Relaxed point defects in Ag3SbO4 (P-43n)

Each is one defect in a periodic cell, named by the atoms that it adds and removes. Nearby atoms may have rearranged, and its site needn't be the most stable one. Unless it was free, the lattice is the bulk crystal's, which may come from another functional.

Ag in place of one O atom (Ag25O31Sb8, charge +3), loosely relaxed in r2SCAN:
64
Lattice="6.2707 -6.2707 -6.2707 6.2707 6.2707 -6.2707 6.2707 -6.2707 6.2707" pbc="T T T"
Ag 10.735 0.005 -9.419
O 10.525 -2 -8.478
O 8.418 -4.171 -8.249
Ag 12.57 -3.177 -7.847
O 7.397 -1.125 -7.327
O 11.405 1.113 -7.254
O 13.496 -1.247 -7.156
Ag 10.064 -4.006 -6.601
Ag 15.612 -4.81 -6.283
Ag 9.349 1.508 -6.326
Sb 6.239 -6.203 -6.2
Ag 9.322 -1.33 -6.232
Sb 12.443 -0.04 -6.137
O 7.301 1.256 -5.361
O 11.258 -7.217 -5.239
O 13.623 -5.185 -5.235
O 11.245 -1.109 -5.076
Ag 8.221 -5.108 -5.004
Ag 6.253 3.17 -5.016
Ag 12.493 -3.16 -4.838
Ag 6.204 -3.088 -4.489
O 10.179 -4.211 -4.297
O 14.605 -2.1 -4.3
O 8.285 -8.177 -4.172
O 4.318 -4.242 -4.132
O 8.12 -2.039 -4.048
Ag 5.025 -0.058 -3.262
Ag 11.207 -6.292 -3.222
Ag 7.992 0.014 -3.218
Ag 14.123 -6.28 -3.141
Sb 3.146 -3.109 -3.105
Ag 10.956 0.046 -3.074
Sb 9.302 -3.109 -2.988
Ag 8.201 -6.457 -2.678
O 8.289 1.946 -2.229
O 14.508 -4.192 -2.053
O 10.493 -8.447 -1.957
O 10.547 -2.127 -1.951
O 8.27 -4.331 -1.921
Ag 12.539 -3.125 -1.867
O 4.215 -2.065 -1.929
Ag 12.57 -9.504 -1.564
O 5.414 0.959 -1.355
O 11.36 -5.255 -1.278
Ag 6.192 -3.219 -1.329
O 11.276 1.025 -1.066
O 7.417 -1.372 -0.946
Sb 12.488 -6.24 -0.095
Ag 3.015 -1.206 -0.083
Ag 9.405 -8.113 -0.006
Ag 9.359 -4.746 0.027
Ag 9.415 -1.395 0.035
Sb 6.311 -0.095 -0.049
O 11.401 -7.313 1.042
O 11.393 -1.24 0.965
O 7.362 -5.273 1.207
Ag 6.224 -3.103 1.822
O 10.482 -4.212 1.882
O 4.265 -4.097 1.867
O 8.168 -2.093 1.968
Sb 9.395 -3.134 3.018
Sb 3.128 -3.127 3.062
Ag 7.525 -6.281 3.177
O 7.297 -7.297 5.116

Ag in place of one O atom (Ag25O31Sb8, charge -1), loosely relaxed in r2SCAN:
64
Lattice="6.2707 -6.2707 -6.2707 6.2707 6.2707 -6.2707 6.2707 -6.2707 6.2707" pbc="T T T"
Ag 11.479 -0.064 -9.549
Sb 9.404 3.109 -9.36
O 10.545 -2.041 -8.399
O 8.369 1.907 -8.294
O 8.384 -4.177 -8.167
Ag 12.542 -3.138 -8.245
O 7.374 -1.163 -7.323
O 13.592 -1.364 -7.064
Ag 9.764 -4.197 -6.406
Ag 9.315 -1.257 -6.291
Ag 9.437 1.785 -6.323
Ag 15.601 -4.991 -6.22
Sb 12.483 -0.065 -6.229
O 11.242 -7.248 -5.216
O 13.624 -5.195 -5.216
O 11.201 -1.026 -5.198
O 7.295 1.166 -5.181
Ag 6.292 3.159 -4.936
Ag 7.789 -4.92 -4.723
Ag 12.611 -3.079 -4.469
O 10.654 -4.033 -4.41
Ag 6.125 -2.836 -4.282
O 4.327 -4.107 -4.241
O 14.551 -2.085 -4.176
O 8.34 -8.182 -4.061
O 8.108 -1.974 -4.042
Ag 11.183 -6.3 -3.191
Ag 14.141 -6.316 -3.163
Sb 9.329 -3.251 -3.192
Ag 4.863 -0.101 -3.17
Ag 10.96 -0.086 -3.164
Ag 7.982 0.009 -3.104
Sb 9.44 3.096 -3.14
Ag 8.28 -6.471 -2.639
O 10.388 -2.141 -2.074
O 8.261 1.993 -2.133
O 10.601 -8.496 -1.973
O 8.478 -4.436 -1.872
O 4.147 -2.043 -1.939
Ag 12.566 -9.561 -1.728
Ag 12.499 -3.103 -1.564
Ag 6.263 -3.223 -1.364
O 5.33 -5.295 -1.297
O 11.523 -5.189 -1.297
O 5.277 1.069 -1.265
O 13.515 -1.09 -1.188
O 11.152 0.891 -1.171
O 7.278 -1.252 -1.025
Sb 12.552 -6.224 -0.072
Ag 9.377 -1.645 -0.052
Sb 12.47 -12.465 -0.023
Ag 9.392 -7.637 0.017
Ag 2.944 -1.171 -0.003
Sb 6.227 -0.013 -0.033
Ag 9.424 -4.574 0.088
O 11.337 -7.234 0.991
O 11.425 -1.2 1.02
O 7.267 -5.219 1.168
Ag 6.223 -3.075 1.599
O 4.207 -4.181 1.888
O 10.42 -4.331 2.045
O 8.239 -2.077 2.027
Ag 7.598 -6.24 3.147
Sb 9.395 -3.139 3.112

Sb in place of one O atom (Ag24O31Sb9, charge -1), relaxed in r2SCAN:
64
Lattice="6.2707 -6.2707 -6.2707 6.2707 6.2707 -6.2707 6.2707 -6.2707 6.2707" pbc="T T T"
Ag 11.539 -0.112 -9.585
Sb 9.393 -3.073 -9.358
Sb 9.403 2.981 -9.358
O 10.449 -1.854 -8.351
O 8.408 -4.198 -8.17
O 8.276 1.955 -8.206
Ag 12.501 -3.093 -7.812
O 11.512 0.992 -7.47
O 11.476 -5.134 -7.349
Ag 15.577 -4.717 -6.304
Ag 9.354 -1.557 -6.275
Ag 9.536 1.356 -6.301
Ag 9.561 -4.525 -6.215
O 11.514 -1.211 -5.267
O 7.463 1.19 -5.239
O 13.558 -5.359 -5.11
Ag 12.745 -3.179 -4.857
Ag 5.765 -2.72 -4.851
Sb 7.288 -4.782 -4.776
Ag 6.231 3.187 -4.457
O 8.221 4.184 -4.254
O 16.48 -4.569 -4.225
O 10.672 -4.125 -4.217
O 8.613 -1.84 -4.099
O 4.264 2.103 -4.144
Ag 10.982 -0.032 -3.436
Ag 11.075 -6.288 -3.173
Sb 9.365 3.105 -3.189
Ag 13.977 -6.342 -3.067
Ag 7.793 0.02 -3.12
Sb 9.656 -3.015 -3.034
Ag 4.687 -0.018 -2.987
Ag 8.168 -6.376 -2.852
O 10.394 -8.292 -2.06
Ag 6.383 -3.262 -2.055
O 4.328 -2.227 -2.056
O 8.284 2 -2.068
O 8.532 -4.081 -1.914
Ag 12.638 -3.219 -1.903
O 10.764 -2.001 -1.864
Ag 12.442 -9.506 -1.387
O 11.226 0.966 -1.441
O 13.589 -1.154 -1.262
O 11.391 -5.138 -1.183
O 7.271 -1.223 -1.078
O 7.469 -7.451 -0.994
O 13.501 -7.429 -1.03
Sb 12.276 -0.139 -0.278
Ag 2.97 -1.228 -0.12
Ag 9.492 -8.125 0.047
Sb 6.332 -6.284 -0.007
Sb 12.545 -6.108 -0.031
Ag 9.214 -1.508 -0.048
Sb 6.176 -0.109 0.009
Ag 9.459 -4.59 0.122
O 11.17 -1.213 0.893
O 4.9 -1.099 1.018
O 7.385 -5.163 1.111
O 11.309 -6.97 1.151
O 4.285 -4.119 1.94
Ag 6.233 -3.107 1.953
O 8.19 -2.128 2.038
O 8.429 -8.33 2.09
Ag 7.837 -6.222 3.092

Sb in place of one Ag atom (Ag23O32Sb9, charge +4), loosely relaxed in r2SCAN:
64
Lattice="6.2707 -6.2707 -6.2707 6.2707 6.2707 -6.2707 6.2707 -6.2707 6.2707" pbc="T T T"
O 14.408 -2.055 -10.14
Ag 10.582 0.004 -9.41
Sb 9.383 3.157 -9.37
Sb 15.688 -3.242 -9.274
O 10.39 -1.938 -8.359
O 8.246 2.157 -8.205
Ag 12.557 -2.972 -7.77
O 11.669 -5.042 -7.438
Ag 9.455 -4.525 -6.387
Sb 12.609 -6.204 -6.27
Ag 9.449 -1.659 -6.327
Sb 6.334 -0.068 -6.272
Ag 9.342 1.497 -6.255
Ag 15.72 -4.611 -6.22
Sb 6.207 5.984 -6.145
O 11.583 -0.967 -5.276
O 11.411 -7.273 -5.224
O 7.465 1.076 -5.215
O 5.4 -1.235 -5.105
O 13.663 -5.194 -5.029
Ag 6.294 -3.301 -4.787
Ag 12.557 -3.074 -4.797
O 7.008 -5.607 -4.602
O 10.424 -4.189 -4.41
Ag 6.274 2.985 -4.412
O 8.413 -1.825 -4.343
O 16.665 -4.323 -4.19
O 4.278 1.973 -4.14
Sb 9.421 -3.028 -3.274
Sb 8.25 -6.269 -3.136
Ag 11.086 -6.267 -3.136
Ag 13.906 -6.264 -3.136
Ag 4.597 0.001 -3.138
Ag 7.629 -0.003 -3.135
Ag 11.334 0.002 -3.139
O 8.139 -4.211 -2.401
O 4.284 -1.971 -2.128
O 10.509 -2.123 -2.001
O 2.053 2.003 -2.021
O 10.426 -8.361 -1.862
Ag 12.505 -3.152 -1.867
Ag 6.275 -2.985 -1.875
O 8.41 1.825 -1.933
O 7.006 -6.931 -1.673
Ag 12.55 -9.463 -1.495
O 13.663 -7.339 -1.247
O 7.471 -1.079 -1.052
O 11.399 -5.275 -1.043
O 4.998 -4.811 -1.011
O 1.266 -1.182 -0.878
Sb 6.201 -5.982 -0.131
Ag 9.499 -5.078 0.005
Ag 9.352 -1.495 -0.022
Ag 3.238 -1.191 0.001
Ag 9.454 -8.016 0.108
O 7.522 -5.078 0.877
O 11.279 -1.464 1.004
Ag 6.233 -3.114 1.853
O 8.246 -2.148 1.922
O 8.335 -8.259 2.017
O 4.233 -4.14 1.989
Ag 7.94 -6.266 3.134
Sb 9.377 -3.147 3.093
O 5.308 -5.308 5.272

Sb in place of one Ag atom (Ag23O32Sb9, charge +2), loosely relaxed in r2SCAN:
64
Lattice="6.2707 -6.2707 -6.2707 6.2707 6.2707 -6.2707 6.2707 -6.2707 6.2707" pbc="T T T"
O 10.504 1.994 -10.472
Ag 10.586 0.034 -9.352
O 14.385 -4.067 -8.436
O 10.507 -1.981 -8.348
O 8.353 2.027 -8.276
Ag 12.445 -3.065 -8.186
O 7.475 5.055 -7.473
O 11.376 -5.048 -7.36
O 7.481 -1.139 -7.373
Sb 12.512 -6.128 -6.3
Ag 15.686 -5.186 -6.294
Ag 9.371 -4.916 -6.349
Ag 9.294 1.876 -6.267
Ag 9.391 -1.131 -6.242
O 11.456 -7.253 -5.17
O 7.478 -5.436 -5.195
O 13.759 -5.16 -5.24
O 11.338 -0.873 -5.21
O 7.259 0.938 -5.166
Ag 6.369 2.897 -4.955
O 5.601 4.92 -4.96
O 10.657 -4.061 -4.503
Ag 12.56 -3.052 -4.495
Ag 6.167 -3.195 -4.358
O 14.497 -2.112 -4.31
O 8.132 -2.229 -4.194
O 4.215 1.981 -4.176
O 8.669 -7.635 -3.761
Sb 9.413 -3.291 -3.307
Sb 7.298 -6.279 -3.167
Ag 11.154 -6.286 -3.168
Ag 14.007 -6.268 -3.161
Sb 15.64 -3.129 -3.176
Ag 4.426 0.011 -3.176
Ag 7.563 -0.015 -3.165
Sb 15.674 -9.387 -3.146
Ag 11.005 -0.007 -3.135
Sb 9.433 -9.277 -2.992
O 8.6 -4.871 -2.492
O 4.181 -1.946 -2.16
O 14.537 -10.43 -2.026
O 10.322 -2.295 -1.959
Ag 12.583 -9.543 -1.824
O 10.674 -8.559 -1.763
Ag 12.493 -3.253 -1.629
Ag 6.288 -2.954 -1.345
O 11.426 -5.32 -1.16
O 5.382 -4.925 -1.166
O 7.251 -1.006 -1.182
O 7.427 -7.117 -1.097
O 11.34 0.8 -1.036
Ag 9.298 -1.902 -0.056
Sb 12.593 -0.241 -0.058
Ag 9.34 -7.64 0.015
Sb 12.489 -6.454 -0.049
Ag 9.464 -4.766 -0.029
Ag 3.217 -1.537 0
Sb 6.274 -6.069 0.061
O 11.35 -7.514 1.029
O 7.453 -5.08 1.171
Ag 6.249 -3.034 1.591
O 4.064 -3.974 1.915
O 8.39 -2.008 1.944
Ag 7.722 -6.27 3.125
